Relaxed structures from a DFT study of O on C's site next to interstitial F in SiC (P63mc)

They can include metastable forms and reference structures, such as a clean host or a free molecule. Learned potentials proposed many of the starting structures, and made any amorphous part.

A periodic cell (C199FOSi200, net moment 1 μB), relaxed in HSE06:
401
Lattice="15.3642 0 0 -7.6821 13.3058 0 0 0 20.1129" pbc="T T T"
Si 6.159 -0.001 -0.001
Si 9.222 0.002 0
Si -1.526 2.666 0.016
Si 4.607 2.658 0
Si 7.68 2.663 -0.001
Si 10.754 2.662 0.003
Si 0 5.322 0
Si 3.071 5.32 -0.001
Si 6.144 5.323 0
Si 9.216 5.323 -0.001
Si 12.292 5.318 0
Si -4.602 7.973 -0.001
Si -1.535 7.982 0
Si 1.538 7.983 -0.001
Si 4.61 7.987 -0.001
Si 7.683 7.987 0
Si 0.002 10.644 0
Si 3.073 10.645 0
Si 4.61 13.294 0.016
F -6.868 12.836 1.145
C 3.163 0.017 1.865
C 6.165 0.001 1.884
C 9.196 0.007 1.885
C 12.207 0.009 1.893
C 1.479 2.596 1.888
C 4.596 2.664 1.887
C 7.669 2.668 1.885
C 10.732 2.674 1.888
C 13.778 2.73 1.893
C -0.004 5.321 1.888
C 3.062 5.311 1.885
C 6.137 5.327 1.886
C 9.207 5.33 1.885
C 12.275 5.338 1.885
C -4.601 7.967 1.884
C -1.532 7.976 1.886
C 1.538 7.982 1.885
C 4.614 7.998 1.885
C 7.674 7.993 1.887
C -3.051 10.632 1.878
C 0.009 10.644 1.886
C 3.072 10.649 1.888
C 9.249 10.558 1.865
C 6.173 10.726 1.888
O 14.749 0.355 2.413
Si 3.061 1.764 2.515
Si 6.138 1.774 2.514
Si 9.201 1.78 2.515
Si 12.261 1.792 2.521
Si 1.52 4.414 2.515
Si 4.605 4.434 2.514
Si 7.672 4.441 2.513
Si 10.741 4.447 2.515
Si -1.563 4.475 2.52
Si -3.075 7.097 2.515
Si 0.004 7.095 2.515
Si 3.072 7.097 2.514
Si 6.145 7.101 2.514
Si 9.215 7.103 2.514
Si -4.579 9.736 2.519
Si -1.525 9.751 2.509
Si 1.539 9.755 2.515
Si 4.62 9.782 2.515
Si 7.685 9.773 2.515
Si -3.039 12.403 2.519
Si -0.002 12.42 2.515
Si 3.025 12.422 2.52
Si -0.114 1.89 2.632
Si -5.795 12.216 2.584
Si 5.988 12.459 2.632
C 3.065 1.776 4.41
C 6.141 1.775 4.407
C 9.212 1.777 4.409
C 12.287 1.776 4.418
C 1.535 4.438 4.408
C 4.606 4.436 4.406
C 7.677 4.438 4.406
C 10.749 4.44 4.409
C -1.548 4.45 4.414
C -3.075 7.1 4.409
C 0 7.098 4.407
C 3.071 7.097 4.405
C 6.143 7.099 4.406
C 9.215 7.1 4.407
C -4.607 9.752 4.41
C -1.536 9.757 4.403
C 1.535 9.757 4.407
C 4.606 9.758 4.408
C 7.677 9.764 4.41
C -6.15 12.421 4.393
C -3.067 12.42 4.41
C -0.005 12.419 4.409
C 3.054 12.421 4.414
C -0.003 1.83 4.481
C 6.095 12.394 4.481
Si 3.08 0.004 5.035
Si 6.146 0.002 5.033
Si 9.206 0.003 5.034
Si 15.341 0.013 5.013
Si 4.606 2.662 5.027
Si 7.676 2.665 5.028
Si 10.747 2.666 5.032
Si -0.004 5.327 5.03
Si 3.072 5.325 5.026
Si 6.142 5.324 5.027
Si 9.212 5.326 5.028
Si 12.282 5.331 5.034
Si -1.538 7.985 5.027
Si 1.535 7.984 5.028
Si 4.606 7.983 5.026
Si 7.679 7.986 5.027
Si 10.753 7.982 5.033
Si -3.073 10.645 5.027
Si -0.002 10.645 5.027
Si 3.067 10.646 5.03
Si 9.218 10.636 5.035
Si 12.261 0.004 5.062
Si 1.544 2.678 5.059
Si 13.809 2.685 5.062
Si 6.134 10.63 5.059
C 3.07 0.002 6.917
C 6.144 0.003 6.919
C 9.212 0.004 6.92
C 12.277 0.006 6.937
C 15.361 0.002 6.909
C 1.541 2.669 6.935
C 4.607 2.663 6.915
C 7.678 2.664 6.915
C 10.748 2.665 6.919
C 13.815 2.671 6.937
C -0.002 5.324 6.917
C 3.071 5.324 6.914
C 6.143 5.324 6.913
C 9.214 5.325 6.915
C 12.285 5.326 6.92
C -1.538 7.985 6.914
C 1.535 7.984 6.914
C 4.607 7.985 6.914
C 7.679 7.985 6.915
C 10.752 7.983 6.919
C -3.074 10.645 6.914
C -0.002 10.645 6.914
C 3.07 10.646 6.917
C 6.142 10.637 6.935
C 9.215 10.646 6.917
Si 1.533 0.889 7.545
Si 4.608 0.89 7.544
Si 7.678 0.89 7.547
Si 13.823 0.89 7.548
Si 6.143 3.55 7.542
Si 9.213 3.552 7.545
Si -1.54 6.211 7.544
Si 1.535 6.211 7.543
Si 4.607 6.211 7.541
Si 7.679 6.21 7.542
Si 10.75 6.211 7.547
Si -3.075 8.871 7.542
Si -0.002 8.872 7.542
Si 3.071 8.871 7.543
Si 9.215 8.87 7.544
Si -4.61 11.532 7.541
Si -1.538 11.533 7.542
Si 1.533 11.534 7.544
Si 7.679 11.534 7.545
Si 10.744 0.893 7.555
Si -0.003 3.553 7.552
Si 3.076 3.553 7.551
Si 12.281 3.554 7.555
Si 6.143 8.866 7.551
Si 4.604 11.532 7.552
C 1.535 0.887 9.435
C 4.609 0.889 9.435
C 7.681 0.89 9.437
C 10.75 0.891 9.443
C 13.826 0.888 9.438
C 6.145 3.549 9.434
C 9.216 3.55 9.437
C -0.002 3.55 9.44
C 3.075 3.551 9.44
C 12.286 3.551 9.443
C -1.539 6.21 9.435
C 1.535 6.21 9.435
C 4.608 6.21 9.433
C 7.681 6.209 9.434
C 10.752 6.209 9.437
C -3.074 8.87 9.433
C -0.001 8.871 9.434
C 3.072 8.871 9.435
C 6.144 8.868 9.44
C 9.217 8.87 9.435
C -4.61 11.532 9.432
C -1.537 11.533 9.433
C 1.535 11.533 9.435
C 4.606 11.532 9.44
C 7.681 11.533 9.435
Si -0.001 0.001 10.055
Si 3.073 0 10.052
Si 6.146 0.001 10.054
Si 9.216 0.001 10.059
Si 12.288 0.002 10.057
Si 1.537 2.663 10.055
Si 4.61 2.663 10.056
Si 7.681 2.663 10.057
Si 10.75 2.664 10.062
Si 13.825 2.663 10.057
Si -3.075 5.324 10.059
Si -0.002 5.325 10.056
Si 3.073 5.325 10.056
Si 6.145 5.323 10.055
Si 9.216 5.323 10.057
Si -4.61 7.983 10.054
Si -1.537 7.984 10.055
Si 1.535 7.984 10.055
Si 4.607 7.982 10.056
Si 7.681 7.982 10.056
Si -6.146 10.645 10.052
Si -3.072 10.644 10.052
Si -0.001 10.645 10.055
Si 3.07 10.645 10.056
Si 6.145 10.644 10.055
C 0 0 11.939
C 3.075 -0.001 11.937
C 6.148 0 11.939
C 9.219 0 11.944
C 12.291 0.001 11.942
C -1.538 2.661 11.942
C 1.537 2.662 11.939
C 4.611 2.662 11.94
C 7.682 2.662 11.943
C 10.754 2.662 11.946
C -3.073 5.322 11.944
C -0.001 5.324 11.941
C 3.074 5.324 11.94
C 6.146 5.322 11.941
C 9.218 5.322 11.943
C -4.608 7.981 11.939
C -1.536 7.983 11.941
C 1.536 7.983 11.941
C 4.608 7.982 11.94
C 7.683 7.981 11.94
C -6.144 10.643 11.937
C -3.07 10.643 11.936
C 0.001 10.644 11.941
C 3.071 10.645 11.941
C 6.145 10.643 11.939
Si 0 1.775 12.564
Si 3.075 1.775 12.563
Si 6.147 1.774 12.569
Si 9.218 1.774 12.573
Si 12.291 1.774 12.571
Si -1.536 4.435 12.57
Si 1.537 4.439 12.564
Si 4.61 4.436 12.569
Si 7.682 4.435 12.571
Si 10.755 4.436 12.573
Si -3.071 7.096 12.569
Si 0 7.097 12.57
Si 3.073 7.097 12.57
Si 6.145 7.096 12.569
Si 9.219 7.096 12.569
Si -4.605 9.755 12.562
Si -1.535 9.757 12.568
Si 1.536 9.757 12.57
Si 4.607 9.755 12.564
Si 7.683 9.755 12.563
Si -6.144 12.418 12.561
Si -3.069 12.416 12.562
Si 0.001 12.418 12.569
Si 3.073 12.419 12.57
Si 6.145 12.418 12.564
C -4.6 9.752 14.45
C -3.063 12.414 14.45
C 0.002 1.775 14.454
C 3.076 1.774 14.452
C 6.148 1.773 14.46
C 9.22 1.774 14.464
C 12.293 1.773 14.463
C -1.534 4.433 14.463
C 1.538 4.442 14.451
C 4.61 4.436 14.46
C 7.683 4.435 14.462
C 10.756 4.435 14.464
C -3.069 7.093 14.46
C 0.002 7.096 14.461
C 3.074 7.096 14.462
C 6.146 7.095 14.46
C 9.22 7.095 14.46
C -1.532 9.755 14.46
C 1.538 9.756 14.461
C 4.605 9.753 14.451
C 7.684 9.754 14.452
C -6.14 12.416 14.451
C 0.005 12.417 14.46
C 3.076 12.418 14.463
C 6.146 12.417 14.454
Si 9.222 -0.001 15.084
Si 12.295 -0.001 15.081
Si -1.534 2.659 15.081
Si 1.54 2.67 15.061
Si 4.611 2.662 15.079
Si 7.683 2.661 15.084
Si 10.756 2.661 15.085
Si -3.071 5.32 15.084
Si 0.002 5.323 15.081
Si 3.074 5.323 15.081
Si 6.146 5.322 15.083
Si 9.219 5.322 15.084
Si -4.604 7.979 15.077
Si -1.534 7.982 15.082
Si 1.538 7.983 15.083
Si 4.61 7.982 15.081
Si 7.683 7.982 15.079
Si -6.135 10.636 15.06
Si -3.068 10.642 15.077
Si 0.003 10.643 15.082
Si 3.074 10.643 15.081
Si 6.14 10.637 15.061
Si -7.679 13.304 15.063
Si -4.597 13.301 15.06
Si -1.53 13.304 15.077
C 1.541 2.677 16.936
C -6.129 10.628 16.938
C 6.134 10.633 16.936
C -4.587 13.299 16.938
C 9.225 -0.001 16.97
C 12.298 -0.001 16.972
C -1.532 2.656 16.972
C 4.612 2.662 16.965
C 7.684 2.661 16.969
C 10.757 2.66 16.971
C -3.069 5.317 16.97
C 0.002 5.321 16.967
C 3.075 5.323 16.969
C 6.146 5.322 16.969
C 9.219 5.321 16.969
C -4.602 7.976 16.961
C -1.533 7.981 16.968
C 1.538 7.982 16.969
C 4.61 7.982 16.969
C 7.682 7.981 16.965
C -3.067 10.641 16.964
C 0.004 10.643 16.968
C 3.075 10.643 16.967
C -7.671 13.299 16.953
C -1.526 13.303 16.961
Si 1.575 0.906 17.521
Si 7.684 11.489 17.521
Si 4.625 0.887 17.586
Si 7.688 0.887 17.596
Si 10.759 0.887 17.601
Si 13.833 0.884 17.588
Si 0.005 3.548 17.592
Si 3.075 3.549 17.595
Si 6.147 3.549 17.599
Si 9.219 3.548 17.599
Si 12.293 3.545 17.601
Si -1.534 6.207 17.599
Si 1.538 6.209 17.598
Si 4.61 6.209 17.6
Si 7.682 6.208 17.599
Si 10.758 6.204 17.596
Si -3.07 8.867 17.596
Si 0.002 8.869 17.599
Si 3.074 8.87 17.598
Si 6.146 8.868 17.595
Si 9.226 8.857 17.586
Si -4.603 11.528 17.584
Si -1.532 11.531 17.596
Si 1.539 11.531 17.599
Si 4.611 11.528 17.592
C 1.593 0.916 19.379
C 7.685 11.468 19.379
C 4.634 0.89 19.474
C 7.691 0.889 19.486
C 10.768 0.887 19.492
C 13.867 0.864 19.524
C 0.002 3.547 19.486
C 3.067 3.545 19.493
C 6.143 3.55 19.491
C 9.218 3.549 19.491
C 12.297 3.537 19.492
C -1.536 6.206 19.491
C 1.536 6.208 19.49
C 4.607 6.211 19.492
C 7.679 6.211 19.491
C 10.757 6.2 19.486
C 9.229 8.848 19.474
C -3.071 8.866 19.486
C 0.002 8.869 19.491
C 3.074 8.872 19.49
C 6.146 8.877 19.493
C -4.607 11.531 19.481
C -1.531 11.532 19.486
C 1.54 11.533 19.491
C 4.612 11.531 19.486
Si -7.587 13.251 19.788
Si 3.107 0.01 20.085
Si 1.529 2.648 20.101
Si -3.065 10.64 20.11
Si 9.227 10.61 20.085
Si 6.153 10.658 20.101

A periodic cell (C199FOSi200, net moment 1 μB), relaxed in DD-r2SCAN (15.1% exact exchange):
401
Lattice="15.3472 0 0 -7.6736 13.2911 0 0 0 20.0951" pbc="T T T"
Si 6.151 -0.001 0.001
Si 9.211 0.002 0.001
Si -1.523 2.663 0.018
Si 4.602 2.656 0
Si 7.671 2.66 0.001
Si 10.741 2.659 0.004
Si -0.001 5.317 0.001
Si 3.067 5.314 0
Si 6.137 5.318 0.001
Si 9.206 5.318 0.001
Si 12.278 5.313 0.001
Si -4.597 7.965 0.001
Si -1.534 7.973 0.001
Si 1.535 7.974 0
Si 4.605 7.978 0
Si 7.675 7.978 0
Si 0.002 10.633 0.001
Si 3.069 10.633 0.001
Si 4.606 13.278 0.018
F -6.873 12.829 1.135
C 3.158 0.028 1.853
C 6.154 -0.001 1.885
C 9.185 0.007 1.884
C 12.193 0.009 1.894
C 1.476 2.593 1.886
C 4.59 2.662 1.885
C 7.66 2.665 1.884
C 10.72 2.672 1.888
C 13.763 2.727 1.894
C -0.005 5.316 1.887
C 3.058 5.305 1.884
C 6.13 5.322 1.885
C 9.196 5.325 1.884
C 12.26 5.333 1.884
C -4.595 7.962 1.885
C -1.53 7.967 1.885
C 1.536 7.974 1.884
C 4.608 7.99 1.884
C 7.664 7.985 1.885
C 9.229 10.542 1.853
C -3.042 10.617 1.871
C 0.009 10.632 1.885
C 3.067 10.638 1.887
C 6.166 10.717 1.886
O 14.731 0.356 2.415
Si 3.057 1.762 2.514
Si 6.129 1.769 2.512
Si 9.19 1.778 2.514
Si 12.246 1.791 2.522
Si 1.518 4.411 2.514
Si 4.6 4.429 2.512
Si 7.664 4.436 2.512
Si 10.729 4.443 2.514
Si -1.563 4.471 2.519
Si -3.073 7.092 2.514
Si 0.003 7.088 2.514
Si 3.068 7.09 2.513
Si 6.138 7.093 2.512
Si 9.206 7.098 2.512
Si -4.576 9.738 2.52
Si -1.523 9.74 2.506
Si 1.537 9.745 2.514
Si 4.613 9.771 2.514
Si 7.676 9.763 2.514
Si -3.047 12.385 2.52
Si -0.005 12.407 2.514
Si 3.02 12.409 2.519
Si -0.115 1.883 2.63
Si -5.724 12.166 2.611
Si 5.985 12.449 2.63
C 3.061 1.774 4.408
C 6.134 1.774 4.404
C 9.201 1.775 4.406
C 12.273 1.775 4.416
C -1.547 4.446 4.411
C 1.532 4.434 4.405
C 4.6 4.432 4.403
C 7.668 4.434 4.403
C 10.736 4.436 4.406
C -3.073 7.093 4.406
C -0.001 7.091 4.404
C 3.067 7.09 4.403
C 6.136 7.091 4.403
C 9.204 7.092 4.404
C -4.603 9.74 4.411
C -1.535 9.747 4.4
C 1.533 9.747 4.404
C 4.6 9.747 4.405
C 7.667 9.754 4.408
C -6.144 12.408 4.397
C -3.063 12.408 4.411
C -0.005 12.406 4.406
C 3.05 12.408 4.411
C -0.004 1.829 4.477
C 6.087 12.38 4.477
Si 3.076 0.005 5.037
Si 6.139 0.003 5.03
Si 9.195 0.004 5.03
Si 15.324 0.014 5.009
Si 4.6 2.66 5.024
Si 7.667 2.662 5.025
Si 10.734 2.664 5.029
Si -0.005 5.322 5.027
Si 3.068 5.32 5.023
Si 6.135 5.319 5.023
Si 9.202 5.321 5.025
Si 12.268 5.326 5.03
Si -1.537 7.977 5.024
Si 1.533 7.976 5.025
Si 4.6 7.975 5.023
Si 7.67 7.977 5.024
Si 10.741 7.973 5.03
Si -3.07 10.633 5.024
Si -0.003 10.634 5.024
Si 3.063 10.635 5.027
Si 9.208 10.624 5.037
Si 12.247 0.004 5.059
Si 1.541 2.676 5.055
Si 13.793 2.683 5.059
Si 6.127 10.619 5.055
C 3.067 0.003 6.915
C 6.137 0.004 6.914
C 9.202 0.004 6.914
C 12.263 0.006 6.932
C 15.343 0.002 6.904
C 1.539 2.666 6.93
C 4.601 2.661 6.91
C 7.669 2.661 6.91
C 10.736 2.662 6.914
C 13.8 2.668 6.932
C -0.003 5.319 6.911
C 3.067 5.318 6.909
C 6.135 5.319 6.908
C 9.204 5.319 6.91
C 12.271 5.32 6.914
C -1.537 7.976 6.909
C 1.532 7.976 6.909
C 4.601 7.976 6.909
C 7.67 7.976 6.91
C 10.739 7.974 6.914
C -3.071 10.634 6.91
C -0.002 10.634 6.909
C 3.066 10.634 6.911
C 6.134 10.626 6.93
C 9.204 10.634 6.915
Si 1.53 0.889 7.54
Si 4.603 0.89 7.54
Si 7.669 0.89 7.541
Si 10.732 0.893 7.549
Si 13.807 0.889 7.543
Si -0.003 3.549 7.546
Si 3.072 3.549 7.546
Si 6.136 3.547 7.537
Si 9.202 3.548 7.539
Si 12.267 3.551 7.549
Si -1.539 6.205 7.538
Si 1.532 6.205 7.538
Si 4.601 6.204 7.536
Si 7.67 6.204 7.537
Si 10.738 6.204 7.541
Si -3.072 8.861 7.537
Si -0.003 8.862 7.536
Si 3.067 8.862 7.538
Si 6.136 8.857 7.546
Si 9.205 8.86 7.54
Si -4.605 11.519 7.538
Si -1.536 11.521 7.537
Si 1.53 11.522 7.538
Si 4.598 11.519 7.546
Si 7.669 11.522 7.54
C 1.532 0.887 9.428
C 4.603 0.888 9.428
C 7.672 0.889 9.43
C 10.738 0.89 9.436
C 13.81 0.888 9.431
C -0.003 3.547 9.433
C 3.071 3.547 9.432
C 6.138 3.546 9.427
C 9.205 3.546 9.429
C 12.272 3.547 9.436
C -1.538 6.203 9.428
C 1.533 6.204 9.428
C 4.603 6.203 9.426
C 7.672 6.203 9.427
C 10.74 6.202 9.43
C -3.071 8.861 9.426
C -0.001 8.862 9.427
C 3.068 8.862 9.428
C 6.137 8.858 9.432
C 9.206 8.86 9.428
C -4.605 11.519 9.426
C -1.535 11.52 9.426
C 1.533 11.521 9.428
C 4.601 11.52 9.433
C 7.672 11.521 9.428
Si -0.002 0.001 10.047
Si 3.069 0.001 10.045
Si 6.139 0.001 10.047
Si 12.274 0.002 10.05
Si 1.534 2.66 10.047
Si 4.605 2.66 10.048
Si 7.672 2.66 10.049
Si 13.809 2.66 10.05
Si -0.002 5.319 10.049
Si 3.069 5.319 10.048
Si 6.137 5.317 10.047
Si 9.206 5.317 10.049
Si -1.536 7.976 10.047
Si 1.533 7.976 10.047
Si 4.602 7.974 10.048
Si 7.672 7.973 10.048
Si 10.742 7.974 10.047
Si -6.14 10.633 10.045
Si -3.069 10.633 10.044
Si -0.001 10.634 10.047
Si 3.066 10.634 10.049
Si 6.137 10.633 10.047
Si 9.205 0.002 10.051
Si 10.738 2.661 10.054
Si 12.275 5.318 10.051
C 0 0 11.929
C 3.071 0 11.927
C 6.141 0.001 11.929
C 9.208 0 11.934
C 12.276 0.001 11.932
C -1.536 2.659 11.932
C 1.535 2.66 11.929
C 4.606 2.659 11.93
C 7.674 2.659 11.933
C 10.742 2.659 11.937
C -3.07 5.316 11.934
C -0.002 5.318 11.931
C 3.07 5.319 11.93
C 6.139 5.317 11.931
C 9.208 5.316 11.933
C -4.604 7.973 11.929
C -1.535 7.975 11.931
C 1.534 7.975 11.932
C 4.603 7.973 11.93
C 7.674 7.973 11.93
C -6.138 10.631 11.927
C -3.067 10.632 11.926
C 0 10.633 11.931
C 3.067 10.634 11.931
C 6.138 10.632 11.929
Si 0 1.773 12.554
Si 3.071 1.773 12.553
Si 6.14 1.772 12.559
Si 9.207 1.772 12.563
Si 12.277 1.773 12.561
Si -1.535 4.43 12.561
Si 1.535 4.434 12.554
Si 4.604 4.431 12.559
Si 7.673 4.431 12.561
Si 10.742 4.431 12.563
Si -3.068 7.088 12.559
Si 0 7.089 12.56
Si 3.069 7.089 12.56
Si 6.138 7.088 12.559
Si 9.209 7.088 12.559
Si -4.6 9.745 12.552
Si -1.533 9.746 12.558
Si 1.534 9.747 12.56
Si 4.601 9.745 12.554
Si 7.674 9.745 12.553
Si -6.137 12.404 12.551
Si -3.066 12.403 12.552
Si 0.001 12.404 12.559
Si 3.069 12.405 12.561
Si 6.138 12.405 12.554
C 0.002 1.773 14.442
C 3.073 1.773 14.44
C 6.141 1.772 14.448
C 1.536 4.437 14.439
C 4.605 4.431 14.448
C -3.066 7.085 14.448
C 0.001 7.088 14.449
C 3.07 7.088 14.45
C 6.139 7.088 14.448
C 9.21 7.087 14.448
C -4.596 9.741 14.438
C -1.531 9.745 14.447
C 1.536 9.746 14.449
C 4.599 9.742 14.439
C 7.675 9.744 14.44
C -6.134 12.402 14.438
C -3.06 12.4 14.438
C 0.005 12.403 14.448
C 6.139 12.403 14.442
C 9.209 1.772 14.452
C 12.279 1.772 14.452
C -1.533 4.428 14.452
C 7.674 4.43 14.45
C 10.744 4.43 14.452
C 3.072 12.405 14.452
Si 1.538 2.668 15.048
Si -6.129 10.625 15.048
Si 6.132 10.625 15.048
Si -4.592 13.287 15.048
Si 0.002 -0.001 15.05
Si 9.211 0 15.072
Si 12.281 0 15.069
Si -1.533 2.656 15.069
Si 4.606 2.659 15.066
Si 7.674 2.658 15.071
Si 10.744 2.658 15.073
Si -3.068 5.314 15.072
Si 0.002 5.317 15.068
Si 3.071 5.317 15.069
Si 6.139 5.316 15.071
Si 9.209 5.316 15.071
Si -4.6 7.971 15.065
Si -1.532 7.973 15.07
Si 1.536 7.974 15.071
Si 4.604 7.973 15.069
Si 7.674 7.973 15.066
Si -3.064 10.63 15.064
Si 0.002 10.632 15.07
Si 3.07 10.631 15.068
Si -1.529 13.289 15.065
C 1.539 2.675 16.921
C 4.606 2.66 16.95
C -4.597 7.967 16.946
C 7.673 7.972 16.95
C -6.123 10.617 16.922
C -3.064 10.63 16.949
C 6.126 10.621 16.921
C -7.662 13.285 16.937
C -4.582 13.285 16.922
C -1.525 13.289 16.946
C 9.215 0 16.956
C 12.285 -0.001 16.959
C -1.531 2.653 16.959
C 7.675 2.659 16.955
C 10.745 2.657 16.957
C -3.066 5.311 16.956
C 0.002 5.316 16.953
C 3.071 5.317 16.955
C 6.139 5.317 16.955
C 9.209 5.315 16.955
C -1.532 7.972 16.954
C 1.536 7.974 16.955
C 4.604 7.973 16.955
C 0.004 10.631 16.954
C 3.071 10.632 16.953
Si 1.572 0.906 17.505
Si 7.675 11.476 17.505
Si 4.619 0.887 17.57
Si 7.679 0.886 17.582
Si 10.747 0.886 17.587
Si 13.819 0.882 17.575
Si 0.004 3.545 17.577
Si 3.071 3.546 17.579
Si 6.14 3.545 17.584
Si 9.209 3.544 17.585
Si 12.279 3.541 17.587
Si -1.533 6.201 17.584
Si 1.536 6.202 17.584
Si 4.604 6.203 17.585
Si 7.673 6.202 17.584
Si 10.746 6.198 17.582
Si 9.216 8.847 17.57
Si -3.067 8.857 17.58
Si 0.002 8.86 17.584
Si 3.07 8.86 17.584
Si 6.139 8.859 17.579
Si -4.599 11.516 17.568
Si -1.53 11.519 17.58
Si 1.537 11.519 17.584
Si 4.606 11.515 17.577
C 1.591 0.917 19.358
C 7.675 11.455 19.358
C 4.628 0.889 19.456
C 7.682 0.888 19.47
C 10.756 0.887 19.476
C 13.856 0.861 19.511
C 0.001 3.543 19.469
C 3.063 3.541 19.476
C 6.136 3.546 19.474
C 9.208 3.545 19.474
C 12.284 3.533 19.476
C -1.534 6.199 19.474
C 1.534 6.202 19.474
C 4.601 6.204 19.476
C 7.67 6.204 19.474
C 10.745 6.194 19.47
C 9.218 8.838 19.456
C -3.067 8.856 19.469
C 0.001 8.86 19.474
C 3.07 8.862 19.474
C 6.139 8.868 19.476
C -4.602 11.518 19.463
C -1.529 11.52 19.469
C 1.538 11.52 19.474
C 4.606 11.518 19.47
Si -7.571 13.232 19.783
Si 3.101 0.011 20.065
Si 1.525 2.645 20.081
Si -3.06 10.628 20.091
Si 6.146 10.648 20.081
Si 9.215 10.6 20.065
